Relaxed surfaces of Hf3AlN (Cmcm)

Miller indices refer to the conventional cell with roughly a = 3.3 Å, b = 11.3 Å, c = 8.8 Å. A slab's termination, or an adsorbate's site, needn't be the most stable one. Unless it was free, the lattice is the bulk crystal's, which may come from another functional.

A (130) slab (8 Al, 24 Hf and 8 N atoms), relaxed in r2SCAN:
40
Lattice="7.5367 0 0 0 8.8557 0 0 0 23.6674" pbc="T T F"
Al 2.105 6.642 7.504
Hf 7.423 4.809 7.903
Hf 4.91 6.642 7.915
Hf 7.423 8.475 7.903
N 5.326 0.01 8.079
N 5.326 4.418 8.079
Al 0.99 2.214 8.33
Hf 3.208 0.393 8.457
Hf 3.208 4.034 8.457
Hf 5.702 2.214 8.568
Al 0.007 6.642 9.978
Hf 2.862 6.642 10.275
Hf 5.389 4.789 10.364
Hf 5.389 8.495 10.364
N 3.169 0.018 10.624
N 3.169 4.41 10.624
Hf 0.993 0.423 10.795
Hf 0.993 4.005 10.795
Hf 3.62 2.214 10.944
Al 6.384 2.214 11.233
Al 5.336 6.642 12.435
Hf 0.563 6.642 12.723
Hf 3.191 4.851 12.872
Hf 3.191 8.432 12.872
N 1.015 4.446 13.043
N 1.015 8.838 13.043
Hf 6.331 0.361 13.304
Hf 6.331 4.067 13.304
Hf 1.322 2.214 13.393
Al 4.176 2.214 13.69
Hf 6.019 6.642 15.099
Hf 0.975 4.821 15.211
Hf 0.975 8.462 15.211
Al 3.193 6.642 15.338
N 6.394 4.437 15.588
N 6.394 8.846 15.588
Hf 4.297 0.381 15.764
Hf 6.81 2.214 15.752
Hf 4.297 4.047 15.764
Al 2.079 2.214 16.164

A (130) slab with O added as an adsorbate (8 Al, 24 Hf, 8 N and 1 O atoms), relaxed in r2SCAN with the first 20 atoms held:
41
Lattice="7.5367 0 0 0 8.8557 0 0 0 23.6674" pbc="T T F"
Al 2.105 6.642 6.254
Hf 7.423 4.809 6.653
Hf 4.91 6.642 6.665
Hf 7.423 8.475 6.653
N 5.326 0.01 6.829
N 5.326 4.418 6.829
Al 0.99 2.214 7.08
Hf 3.208 0.393 7.207
Hf 3.208 4.034 7.207
Hf 5.702 2.214 7.318
Al 0.007 6.642 8.728
Hf 2.862 6.642 9.025
Hf 5.389 4.789 9.114
Hf 5.389 8.495 9.114
N 3.169 0.018 9.374
N 3.169 4.41 9.374
Hf 0.993 0.423 9.545
Hf 0.993 4.005 9.545
Hf 3.62 2.214 9.694
Al 6.384 2.214 9.983
Al 5.342 6.642 11.193
Hf 0.572 6.642 11.467
Hf 3.191 4.858 11.608
Hf 3.19 8.425 11.607
N 1.012 4.449 11.792
N 1.012 8.834 11.792
Hf 6.329 0.364 12.061
Hf 1.298 2.214 12.052
Hf 6.329 4.063 12.061
Al 4.151 2.214 12.452
Hf 6.011 6.642 13.847
Hf 1.004 4.812 13.951
Hf 1.004 8.472 13.951
Al 3.22 6.642 14.176
N 6.434 4.455 14.3
N 6.433 8.829 14.3
Hf 6.857 2.214 14.526
Hf 4.378 0.492 14.664
Hf 4.379 3.936 14.664
Al 2.041 2.214 14.774
O 5.121 2.214 15.63

A (130) slab with O added as an adsorbate (8 Al, 24 Hf, 8 N and 1 O atoms), relaxed in r2SCAN with the first 20 atoms held:
41
Lattice="7.5367 0 0 0 8.8557 0 0 0 23.6674" pbc="T T F"
Al 2.105 6.642 6.254
Hf 7.423 4.809 6.653
Hf 4.91 6.642 6.665
Hf 7.423 8.475 6.653
N 5.326 0.01 6.829
N 5.326 4.418 6.829
Al 0.99 2.214 7.08
Hf 3.208 0.393 7.207
Hf 3.208 4.034 7.207
Hf 5.702 2.214 7.318
Al 0.007 6.642 8.728
Hf 2.862 6.642 9.025
Hf 5.389 4.789 9.114
Hf 5.389 8.495 9.114
N 3.169 0.018 9.374
N 3.169 4.41 9.374
Hf 0.993 0.423 9.545
Hf 0.993 4.005 9.545
Hf 3.62 2.214 9.694
Al 6.384 2.214 9.983
Al 5.324 6.642 11.246
Hf 0.579 6.642 11.449
Hf 3.181 4.828 11.601
Hf 3.181 8.456 11.601
N 1.025 4.437 11.827
N 1.025 8.847 11.827
Hf 6.361 0.355 12.058
Hf 6.361 4.073 12.058
Hf 1.344 2.214 12.163
Al 4.196 2.214 12.405
Al 3.365 6.641 13.871
Hf 0.999 4.898 14.042
Hf 6.122 6.642 13.979
Hf 1 8.388 14.042
N 6.378 0.074 14.308
N 6.378 4.353 14.308
Hf 4.295 0.406 14.493
Hf 6.831 2.214 14.511
Hf 4.295 4.022 14.493
Al 2.088 2.215 14.926
O 0.386 6.642 15.009

A (001) slab (2 Al, 6 Hf and 2 N atoms), relaxed in RPBE with the first 5 atoms held:
10
Lattice="3.3428 0 0 1.6714 5.738 0 0 0 22.0953" pbc="T T F"
Hf 3.343 4.23 6.343
N 1.671 5.688 6.515
Hf 1.671 1.431 6.987
Al 3.343 2.906 8.866
Hf 1.671 5.248 8.866
Hf 1.671 1.484 10.739
N 3.343 0.012 11.082
Hf 3.343 4.246 11.494
Hf 3.343 0.485 13.22
Al 1.671 2.857 13.484

A (001) slab with CO added as an adsorbate (4 Al, 1 C, 12 Hf, 4 N and 1 O atoms), relaxed in RPBE with the first 10 atoms held:
22
Lattice="1.6714 5.738 0 -6.6855 0 0 0 0 22.0953" pbc="T T F"
Al -5.014 2.866 6.116
Al -1.671 2.866 6.116
Hf -3.343 0.494 6.364
Hf 0 0.494 6.364
Hf -3.343 4.263 8.114
Hf 0 4.263 8.114
N -3.343 0 8.49
N 0 0 8.49
Hf -5.014 1.475 8.866
Hf -1.671 1.475 8.866
Hf -5.012 5.225 10.719
Hf -1.675 5.22 10.686
Al -3.36 2.887 10.758
Al 0.014 2.893 10.752
Hf -5.041 1.381 12.584
Hf -1.677 1.466 12.634
N -1.712 5.708 12.919
N -4.975 5.621 13.015
Hf -3.253 4.197 13.389
Hf -0.027 4.248 13.366
C -1.619 2.75 14.22
O -1.625 3.866 14.963

A (001) slab with CO added as an adsorbate (4 Al, 1 C, 12 Hf, 4 N and 1 O atoms), relaxed in RPBE with the first 10 atoms held:
22
Lattice="1.6714 5.738 0 -6.6855 0 0 0 0 22.0953" pbc="T T F"
Hf -3.343 4.23 6.343
Hf 0 4.23 6.343
N -5.014 5.688 6.515
N -1.671 5.688 6.515
Hf -5.014 1.431 6.987
Hf -1.671 1.431 6.987
Al -3.343 2.906 8.866
Al 0 2.906 8.866
Hf -5.014 5.248 8.866
Hf -1.671 5.248 8.866
Hf -5.014 1.494 10.781
Hf -1.67 1.504 10.793
N -3.345 0.02 11.12
N 0.002 0.008 11.133
Hf -3.338 4.24 11.43
Hf -0.003 4.26 11.449
Hf -0.079 0.289 13.329
Hf -3.262 0.4 13.324
Al -1.656 2.893 13.409
Al -5.066 2.822 13.46
C -0.02 4.363 13.701
O -0.043 5.385 14.706
